Relaxed structures: P63/mmc Hf(0001) on I4/mcm Mo2B(101)

7 cells of Hf(0001) on 3 of Mo2B(101), with [1-100] along [010]; the film is strained by +0.4% and −1.8% in the plane and +0.2% along its normal. The learned potential PET-MAD placed the film on the substrate, for up to three pairs of terminations. DFT then relaxed up to 6 Å on each side of the interface, with the rest of the substrate held and the rest of the film rigid, and the same atoms of each slab alone.

The interface (B21Hf35Mo42), relaxed in r2SCAN+rVV10:
98
Lattice="-3.3442 4.4086 0 -7.0458 -8.8172 0 0 0 38.4" pbc="T T F"
Mo -9.338 -4.932 7.614
Mo -4.76 -4.931 7.614
Mo -3.526 -0.523 7.614
B -8.35 -2.828 7.915
B -3.772 -2.828 7.915
B -2.538 1.581 7.915
Mo -7.205 -6.59 8.051
Mo -5.971 -2.182 8.051
Mo -4.737 2.227 8.051
Mo -7.094 -4.273 9.231
Mo -5.86 0.136 9.231
Mo -1.282 0.136 9.231
B -9.331 -3.56 9.436
B -4.753 -3.56 9.436
B -3.519 0.849 9.436
Mo -4.916 -5.952 9.864
Mo -3.682 -1.543 9.864
Mo -2.448 2.866 9.864
Mo -7.244 -6.693 11.033
Mo -6.01 -2.284 11.033
Mo -4.776 2.125 11.033
B -6.147 -4.649 11.414
B -4.913 -0.241 11.414
B -0.335 -0.241 11.414
Mo -8.39 -4.036 11.623
Mo -3.813 -4.036 11.623
Mo -2.579 0.372 11.623
Mo -5.016 -6.099 12.846
Mo -3.782 -1.69 12.846
Mo -2.549 2.719 12.846
B -7.305 -5.541 13.135
B -6.071 -1.133 13.135
B -1.493 -1.133 13.135
Mo -7.386 -7.896 13.425
Mo -6.152 -3.487 13.425
Mo -4.918 0.921 13.425
Mo -3.908 -4.17 14.636
Mo -2.643 0.275 14.608
Mo -8.461 -4.152 14.659
B -8.581 -6.519 15.049
B -2.794 -2.101 14.969
B -7.375 -2.135 15.092
Mo -6.279 -5.904 15.242
Mo -5.066 -1.524 15.215
Mo -3.798 2.914 15.194
Mo -4.981 0.824 16.356
Mo -7.403 -7.982 16.471
B -2.626 1.479 16.547
Mo -6.182 -3.574 16.557
B -8.439 -2.905 16.638
B -3.873 -2.92 16.581
Mo -2.756 -0.909 16.998
Mo -8.605 -5.315 17.123
Mo -7.369 -0.869 17.12
Mo -5.06 -1.577 18.245
Mo -3.876 2.693 18.176
Mo -6.338 -5.988 18.382
B -4.002 0.421 18.38
Mo -2.867 -3.268 18.626
B -9.936 -4.066 18.716
Mo -1.775 1.02 18.661
B -5.204 -3.981 18.828
Mo -7.659 -3.4 18.754
Hf -8.988 -5.826 20.44
Hf -7.149 -1.085 20.376
Hf -1.588 -0.681 20.737
Hf -4.431 0.717 20.713
Hf -4.215 -2.518 20.842
Hf -6.327 -7.395 20.897
Hf -6.54 -4.35 21.004
Hf -4.713 -4.177 23.335
Hf -7.69 -2.813 23.328
Hf -2.254 -2.253 23.304
Hf -5.205 -0.986 23.279
Hf -2.639 0.887 23.257
Hf -3.104 3.989 23.284
Hf -7.296 -6.041 23.384
Hf -6.153 -7.476 25.807
Hf -6.58 -4.327 25.807
Hf -4.089 -2.437 25.807
Hf -7.007 -1.178 25.807
Hf -1.598 -0.548 25.807
Hf -4.516 0.712 25.807
Hf -2.025 2.601 25.807
Hf -7.247 -6.042 28.37
Hf -4.756 -4.153 28.37
Hf -7.674 -2.893 28.37
Hf -2.265 -2.264 28.37
Hf -5.183 -1.004 28.37
Hf -2.692 0.885 28.37
Hf -3.119 4.034 28.37
Hf -6.151 -7.496 30.799
Hf -6.578 -4.347 30.799
Hf -4.087 -2.457 30.799
Hf -7.004 -1.198 30.799
Hf -1.596 -0.568 30.799
Hf -4.513 0.692 30.799
Hf -2.022 2.581 30.799

The strained slab of P63/mmc Hf(0001) alone (Hf35), relaxed in r2SCAN+rVV10:
35
Lattice="-3.3442 4.4086 0 -7.0458 -8.8172 0 0 0 23.04" pbc="T T F"
Hf -6.13 -7.485 6.58
Hf -6.557 -4.335 6.58
Hf -4.066 -2.446 6.58
Hf -6.984 -1.186 6.58
Hf -1.575 -0.557 6.58
Hf -4.493 0.703 6.58
Hf -2.002 2.593 6.579
Hf -7.224 -6.043 8.947
Hf -4.733 -4.153 8.947
Hf -7.65 -2.894 8.947
Hf -2.242 -2.264 8.948
Hf -5.16 -1.004 8.947
Hf -2.669 0.885 8.947
Hf -3.095 4.034 8.947
Hf -6.132 -7.467 11.52
Hf -6.559 -4.318 11.52
Hf -4.068 -2.429 11.52
Hf -6.986 -1.169 11.52
Hf -1.577 -0.539 11.52
Hf -4.495 0.72 11.52
Hf -2.004 2.61 11.52
Hf -7.226 -6.034 14.083
Hf -4.735 -4.144 14.083
Hf -7.653 -2.885 14.083
Hf -2.244 -2.255 14.083
Hf -5.162 -0.995 14.083
Hf -2.671 0.894 14.083
Hf -3.098 4.043 14.083
Hf -6.13 -7.487 16.513
Hf -6.556 -4.338 16.513
Hf -4.066 -2.448 16.513
Hf -6.983 -1.189 16.513
Hf -1.575 -0.559 16.513
Hf -4.492 0.7 16.513
Hf -2.001 2.59 16.513
